Relaxed structures from a DFT study of these cases:
- TiCl4 adsorbed on a full inhibitor layer of acetylacetone (enol) (bound by Hacac → C5H7O2* + ½ H2; 2.5 per nm²) on bare Ru(0001)
- the reaction TiCl4 → TiCl3* + Cl* at a full inhibitor layer of acetylacetone (enol) (bound by Hacac → C5H7O2* + ½ H2; 2.5 per nm²) on bare Ru(0001)
- the reaction [C5H6O2]H* + TiCl4 → [C5H6O2]TiCl3* + HCl at a full inhibitor layer of acetylacetone (enol) (bound by Hacac → C5H7O2* + ½ H2; 2.5 per nm²) on bare Ru(0001)
- TiCl4 adsorbed on a full inhibitor layer of acetylacetone (enol) (bound by Hacac → C5H7O2* + ½ H2; 2.5 per nm²), less one molecule per cell, on bare Ru(0001)
- the reaction TiCl4 → TiCl3* + Cl* at a full inhibitor layer of acetylacetone (enol) (bound by Hacac → C5H7O2* + ½ H2; 2.5 per nm²), less one molecule per cell, on bare Ru(0001)

They can include metastable forms and reference structures, such as a clean host or a free molecule. Learned potentials proposed many of the starting structures, and made any amorphous part.

A slab (C20Cl3H27O8Ru100Ti), relaxed in r2SCAN+rVV10 with the first 50 atoms held:
159
Lattice="13.485 0 0 -6.7425 11.6784 0 0 0 27.5" pbc="T T F"
Ru 0 1.557 6
Ru 2.697 1.557 6
Ru 5.394 1.557 6
Ru 8.091 1.557 6
Ru 10.788 1.557 6
Ru -1.349 3.893 6
Ru 1.348 3.893 6
Ru 4.045 3.893 6
Ru 6.742 3.893 6
Ru 9.439 3.893 6
Ru -2.697 6.229 6
Ru 0 6.229 6
Ru 2.697 6.229 6
Ru 5.394 6.229 6
Ru 8.091 6.229 6
Ru -4.046 8.564 6
Ru -1.349 8.564 6
Ru 1.348 8.564 6
Ru 4.045 8.564 6
Ru 6.742 8.564 6
Ru -5.394 10.9 6
Ru -2.697 10.9 6
Ru 0 10.9 6
Ru 2.697 10.9 6
Ru 5.394 10.9 6
Ru 1.348 0.779 8.126
Ru 4.045 0.779 8.126
Ru 6.742 0.779 8.126
Ru 9.439 0.779 8.126
Ru 12.136 0.779 8.126
Ru 0 3.114 8.126
Ru 2.697 3.114 8.126
Ru 5.394 3.114 8.126
Ru 8.091 3.114 8.126
Ru 10.788 3.114 8.126
Ru -1.349 5.45 8.126
Ru 1.348 5.45 8.126
Ru 4.045 5.45 8.126
Ru 6.742 5.45 8.126
Ru 9.439 5.45 8.126
Ru -2.697 7.786 8.126
Ru 0 7.786 8.126
Ru 2.697 7.786 8.126
Ru 5.394 7.786 8.126
Ru 8.091 7.786 8.126
Ru -4.046 10.121 8.126
Ru -1.349 10.121 8.126
Ru 1.348 10.121 8.126
Ru 4.045 10.121 8.126
Ru 6.742 10.121 8.126
Ru 1.357 3.889 10.228
Ru 4.041 3.903 10.245
Ru -0.001 6.231 10.247
Ru 2.697 6.236 10.23
Ru 5.393 6.231 10.246
Ru 0.014 10.907 10.243
Ru 2.711 10.9 10.228
Ru 0 1.549 10.26
Ru 2.692 1.542 10.257
Ru 10.791 1.545 10.255
Ru 5.39 1.56 10.253
Ru 8.102 1.552 10.259
Ru -1.343 3.892 10.254
Ru 6.754 3.9 10.257
Ru 9.439 3.897 10.257
Ru -2.707 6.228 10.257
Ru 8.093 6.236 10.251
Ru -4.048 8.554 10.256
Ru -1.347 8.564 10.252
Ru 1.357 8.566 10.256
Ru 4.043 8.56 10.257
Ru 6.742 8.563 10.264
Ru -5.397 10.901 10.26
Ru -2.7 10.909 10.262
Ru 5.381 10.91 10.264
Ru 1.343 0.774 12.336
Ru 4.025 0.806 12.33
Ru 6.704 0.774 12.286
Ru 12.143 0.773 12.288
Ru -0.012 3.111 12.306
Ru 2.727 3.117 12.281
Ru 5.411 3.129 12.27
Ru 8.096 3.116 12.318
Ru 10.816 3.096 12.274
Ru -1.327 5.438 12.281
Ru 6.731 5.448 12.281
Ru 9.471 5.418 12.348
Ru -2.655 7.767 12.303
Ru 0.017 7.792 12.271
Ru 2.716 7.802 12.294
Ru 5.357 7.774 12.285
Ru -4.031 10.104 12.293
Ru -1.341 10.116 12.267
Ru 1.325 10.082 12.334
Ru 4.048 10.094 12.298
Ru 6.683 10.124 12.313
Ru 9.495 0.798 12.447
Ru 4.084 5.446 12.363
Ru 1.319 5.479 12.361
Ru 8.044 7.793 12.406
C 0.302 4.607 14.13
H 2.802 3.468 14.243
C 2.826 4.593 14.156
H 0.3 3.487 14.272
H 6.581 10.51 14.333
O 6.782 0.643 14.369
O -2.829 7.665 14.411
C 8.14 8.936 14.423
C 1.051 11.458 14.431
O 1.483 0.785 14.464
C 3.868 0.798 14.506
C 9.387 1.72 14.454
O 8.292 2.622 14.493
H 11.054 3.134 14.544
H 5.221 3.301 14.537
C 1.566 5.238 14.5
C 4.106 5.173 14.54
C 9.709 5.476 14.521
C -3.916 6.891 14.459
O -4.185 9.713 14.454
C 0.781 10.057 14.458
C 9.129 0.322 14.557
H 7.492 2.001 14.573
C 8.274 7.529 14.559
H -3.433 9.007 14.552
H -2.742 11.392 14.591
H -0.543 5.057 14.661
H -0.251 9.805 14.717
H 8.878 4.92 14.946
H -2.803 5.158 14.88
H 4.688 1.273 15.036
H 6.177 4.749 14.961
H 7.451 6.967 14.986
H 1.51 9.435 14.964
C 6.95 9.649 14.951
H 3.146 11.355 14.983
C 2.577 1.145 15.063
C 10.605 2.295 15.103
C 5.197 4.273 15.064
H 6.119 8.968 15.113
H 11.37 1.529 15.204
O 4.077 6.368 15.165
O 1.517 6.27 15.336
H 0.381 1.37 15.408
H 7.216 10.142 15.895
H 10.348 2.686 16.095
H 5.031 4.063 16.128
Cl 3.827 9.141 16.111
O 0.107 1.904 16.219
C 2.461 1.893 16.269
Ti 2.836 7.096 16.401
H 3.361 2.183 16.792
C 1.244 2.261 16.796
Cl 1.118 8.023 17.604
H 0.654 4.057 17.737
C 1.077 3.086 18.013
Cl 3.572 5.744 18.038
H 2.023 3.259 18.516
H 0.368 2.606 18.691

A slab (C15Cl4H21O6Ru100Ti), relaxed in r2SCAN+rVV10 with the first 50 atoms held:
147
Lattice="13.485 0 0 -6.7425 11.6784 0 0 0 25" pbc="T T F"
Ru 0 1.557 6
Ru 2.697 1.557 6
Ru 5.394 1.557 6
Ru 8.091 1.557 6
Ru 10.788 1.557 6
Ru -1.349 3.893 6
Ru 1.348 3.893 6
Ru 4.045 3.893 6
Ru 6.742 3.893 6
Ru 9.439 3.893 6
Ru -2.697 6.229 6
Ru 0 6.229 6
Ru 2.697 6.229 6
Ru 5.394 6.229 6
Ru 8.091 6.229 6
Ru -4.046 8.564 6
Ru -1.349 8.564 6
Ru 1.348 8.564 6
Ru 4.045 8.564 6
Ru 6.742 8.564 6
Ru -5.394 10.9 6
Ru -2.697 10.9 6
Ru 0 10.9 6
Ru 2.697 10.9 6
Ru 5.394 10.9 6
Ru 1.348 0.779 8.126
Ru 4.045 0.779 8.126
Ru 6.742 0.779 8.126
Ru 9.439 0.779 8.126
Ru 12.136 0.779 8.126
Ru 0 3.114 8.126
Ru 2.697 3.114 8.126
Ru 5.394 3.114 8.126
Ru 8.091 3.114 8.126
Ru 10.788 3.114 8.126
Ru -1.349 5.45 8.126
Ru 1.348 5.45 8.126
Ru 4.045 5.45 8.126
Ru 6.742 5.45 8.126
Ru 9.439 5.45 8.126
Ru -2.697 7.786 8.126
Ru 0 7.786 8.126
Ru 2.697 7.786 8.126
Ru 5.394 7.786 8.126
Ru 8.091 7.786 8.126
Ru -4.046 10.121 8.126
Ru -1.349 10.121 8.126
Ru 1.348 10.121 8.126
Ru 4.045 10.121 8.126
Ru 6.742 10.121 8.126
Ru 2.688 1.549 10.245
Ru 5.397 1.556 10.25
Ru 10.788 1.555 10.246
Ru -1.344 3.897 10.246
Ru 4.046 3.892 10.236
Ru 2.708 6.222 10.247
Ru 5.398 6.227 10.239
Ru -1.35 8.569 10.247
Ru -5.402 10.901 10.243
Ru 0.012 10.913 10.25
Ru 2.711 10.905 10.228
Ru 8.098 1.547 10.262
Ru 0.004 1.552 10.253
Ru 1.359 3.898 10.254
Ru 6.745 3.892 10.267
Ru 9.44 3.899 10.255
Ru -2.708 6.229 10.251
Ru 0.009 6.22 10.261
Ru 8.091 6.24 10.266
Ru -4.054 8.558 10.256
Ru 1.351 8.576 10.251
Ru 4.042 8.56 10.273
Ru 6.741 8.566 10.278
Ru -2.703 10.899 10.252
Ru 5.381 10.902 10.258
Ru 1.308 0.804 12.284
Ru 4.038 0.792 12.304
Ru 6.694 0.773 12.309
Ru 12.168 0.775 12.287
Ru 0.011 3.086 12.284
Ru 2.67 3.09 12.269
Ru 5.404 3.096 12.265
Ru 8.103 3.108 12.313
Ru 10.84 3.108 12.276
Ru -1.332 5.438 12.273
Ru 6.747 5.429 12.287
Ru -2.655 7.782 12.295
Ru -0.013 7.796 12.258
Ru 2.673 7.801 12.305
Ru 5.373 7.774 12.326
Ru -4.042 10.139 12.293
Ru -1.352 10.12 12.256
Ru 1.309 10.107 12.347
Ru 4.07 10.131 12.29
Ru 6.695 10.153 12.311
Ru 4.084 5.377 12.429
Ru 9.48 5.428 12.35
Ru 1.304 5.455 12.363
Ru 8.07 7.82 12.412
Ru 9.506 0.814 12.454
C 9.448 1.711 14.443
C 4.844 5.829 14.42
O 2.591 7.521 14.399
O -2.761 7.753 14.403
O -4.141 9.829 14.445
C 1.133 11.383 14.438
C 9.18 0.313 14.54
O 6.776 0.547 14.519
O 8.369 2.651 14.512
H 6.924 5.123 14.452
C 3.51 5.333 14.531
C 9.794 5.563 14.513
C 2.355 6.207 14.456
C -3.845 6.984 14.46
O 5.056 7.232 14.503
C 8.196 9.035 14.456
C 0.927 9.988 14.506
H 6.746 10.664 14.539
Cl 4.067 1.543 14.607
H 7.564 2.107 14.636
H 11.058 3.163 14.648
C 1.027 5.714 14.551
H 4.104 7.595 14.585
C 8.348 7.629 14.57
H -3.374 9.165 14.559
H -2.694 5.266 14.836
H 0.274 6.444 14.841
H -0.071 9.665 14.8
H 3.366 4.338 14.94
H 1.725 9.376 14.907
H 0.896 4.727 14.985
H 9.002 4.996 14.993
C 5.976 5.059 15.024
H 7.531 7.08 15.015
H 3.213 11.362 14.966
C 10.651 2.269 15.143
H 5.715 4.004 15.099
C 7.048 9.752 15.088
H 11.449 1.528 15.176
H 6.189 9.096 15.203
H 6.195 5.438 16.031
H 7.38 10.109 16.071
Ti 5.72 0.673 16.216
H 10.369 2.561 16.162
Cl -2.062 10.475 16.704
Cl 7.639 0.451 17.365
Cl 5.024 2.408 17.45

A slab (C15Cl4H21O6Ru100Ti), relaxed in r2SCAN+rVV10 with the first 50 atoms held:
147
Lattice="13.485 0 0 -6.7425 11.6784 0 0 0 25" pbc="T T F"
Ru 0 1.557 6
Ru 2.697 1.557 6
Ru 5.394 1.557 6
Ru 8.091 1.557 6
Ru 10.788 1.557 6
Ru -1.349 3.893 6
Ru 1.348 3.893 6
Ru 4.045 3.893 6
Ru 6.742 3.893 6
Ru 9.439 3.893 6
Ru -2.697 6.229 6
Ru 0 6.229 6
Ru 2.697 6.229 6
Ru 5.394 6.229 6
Ru 8.091 6.229 6
Ru -4.046 8.564 6
Ru -1.349 8.564 6
Ru 1.348 8.564 6
Ru 4.045 8.564 6
Ru 6.742 8.564 6
Ru -5.394 10.9 6
Ru -2.697 10.9 6
Ru 0 10.9 6
Ru 2.697 10.9 6
Ru 5.394 10.9 6
Ru 1.348 0.779 8.126
Ru 4.045 0.779 8.126
Ru 6.742 0.779 8.126
Ru 9.439 0.779 8.126
Ru 12.136 0.779 8.126
Ru 0 3.114 8.126
Ru 2.697 3.114 8.126
Ru 5.394 3.114 8.126
Ru 8.091 3.114 8.126
Ru 10.788 3.114 8.126
Ru -1.349 5.45 8.126
Ru 1.348 5.45 8.126
Ru 4.045 5.45 8.126
Ru 6.742 5.45 8.126
Ru 9.439 5.45 8.126
Ru -2.697 7.786 8.126
Ru 0 7.786 8.126
Ru 2.697 7.786 8.126
Ru 5.394 7.786 8.126
Ru 8.091 7.786 8.126
Ru -4.046 10.121 8.126
Ru -1.349 10.121 8.126
Ru 1.348 10.121 8.126
Ru 4.045 10.121 8.126
Ru 6.742 10.121 8.126
Ru 0.009 1.555 10.232
Ru -1.36 3.892 10.212
Ru 1.372 3.894 10.227
Ru 4.048 3.897 10.217
Ru 2.713 6.216 10.241
Ru 5.395 6.219 10.234
Ru 1.345 8.574 10.246
Ru -5.391 10.892 10.235
Ru -0.004 10.911 10.239
Ru 2.7 10.907 10.244
Ru 5.388 10.9 10.246
Ru 8.099 1.549 10.265
Ru 2.695 1.564 10.268
Ru 5.383 1.558 10.271
Ru 10.78 1.551 10.282
Ru 6.751 3.885 10.255
Ru 9.437 3.891 10.265
Ru -2.707 6.234 10.252
Ru 0.007 6.229 10.251
Ru 8.089 6.238 10.261
Ru -4.049 8.553 10.261
Ru -1.351 8.569 10.264
Ru 4.045 8.558 10.252
Ru 6.744 8.567 10.268
Ru -2.713 10.905 10.278
Ru 1.267 0.746 12.343
Ru 6.724 0.798 12.298
Ru 12.147 0.763 12.295
Ru 0.01 3.139 12.253
Ru 2.702 3.142 12.343
Ru 5.394 3.121 12.274
Ru 8.076 3.125 12.294
Ru 10.816 3.127 12.295
Ru -1.333 5.414 12.266
Ru 6.741 5.4 12.276
Ru 1.337 5.502 12.337
Ru -2.669 7.78 12.313
Ru -0.009 7.775 12.271
Ru 2.698 7.832 12.28
Ru 5.383 7.768 12.301
Ru -4.052 10.106 12.314
Ru -1.357 10.124 12.271
Ru 1.306 10.109 12.308
Ru 4.073 10.119 12.268
Ru 6.693 10.1 12.279
Ru 4.052 0.769 12.373
Ru 9.466 0.76 12.382
Ru 9.446 5.417 12.357
Ru 8.049 7.809 12.403
Ru 4.088 5.388 12.475
Cl -1.206 3.822 14.2
O 6.871 0.667 14.38
Ti 2.257 1.969 14.351
C 1.054 6.114 14.442
C 2.423 6.498 14.443
C -3.928 6.92 14.444
O -2.835 7.681 14.418
O 2.756 7.782 14.389
C 0.93 10.114 14.445
C 1.169 11.516 14.415
Cl 0.125 0.817 14.515
C 9.632 5.502 14.534
C 4.859 5.892 14.458
O 5.178 7.279 14.472
C 8.27 7.553 14.548
C 8.092 8.949 14.522
O -4.251 9.753 14.498
H 6.845 4.995 14.63
C 3.491 5.534 14.568
H 4.26 7.72 14.57
H -3.481 9.086 14.583
C 9.215 0.436 14.668
H 0.354 6.93 14.658
H -0.095 9.858 14.725
H 6.16 10.013 14.661
H 7.455 1.93 14.802
Cl 4.103 0.726 14.852
H -2.904 5.144 14.898
H 0.809 5.186 14.945
H 1.684 9.479 14.895
H 3.281 11.447 14.946
H 3.241 4.59 15.026
H 8.778 5.011 14.987
H 7.463 6.973 14.964
C 9.262 1.725 15.22
O 8.224 2.533 15.168
H 5.517 4.026 15.244
C 5.883 5.051 15.159
C 6.931 9.536 15.277
H 11.321 1.726 15.803
H 6.436 8.74 15.829
H 7.318 10.285 15.966
C 10.37 2.165 16.094
H 10.447 3.248 16.128
H 6.072 5.448 16.164
Cl 1.857 3.1 16.314
H 10.127 1.817 17.106
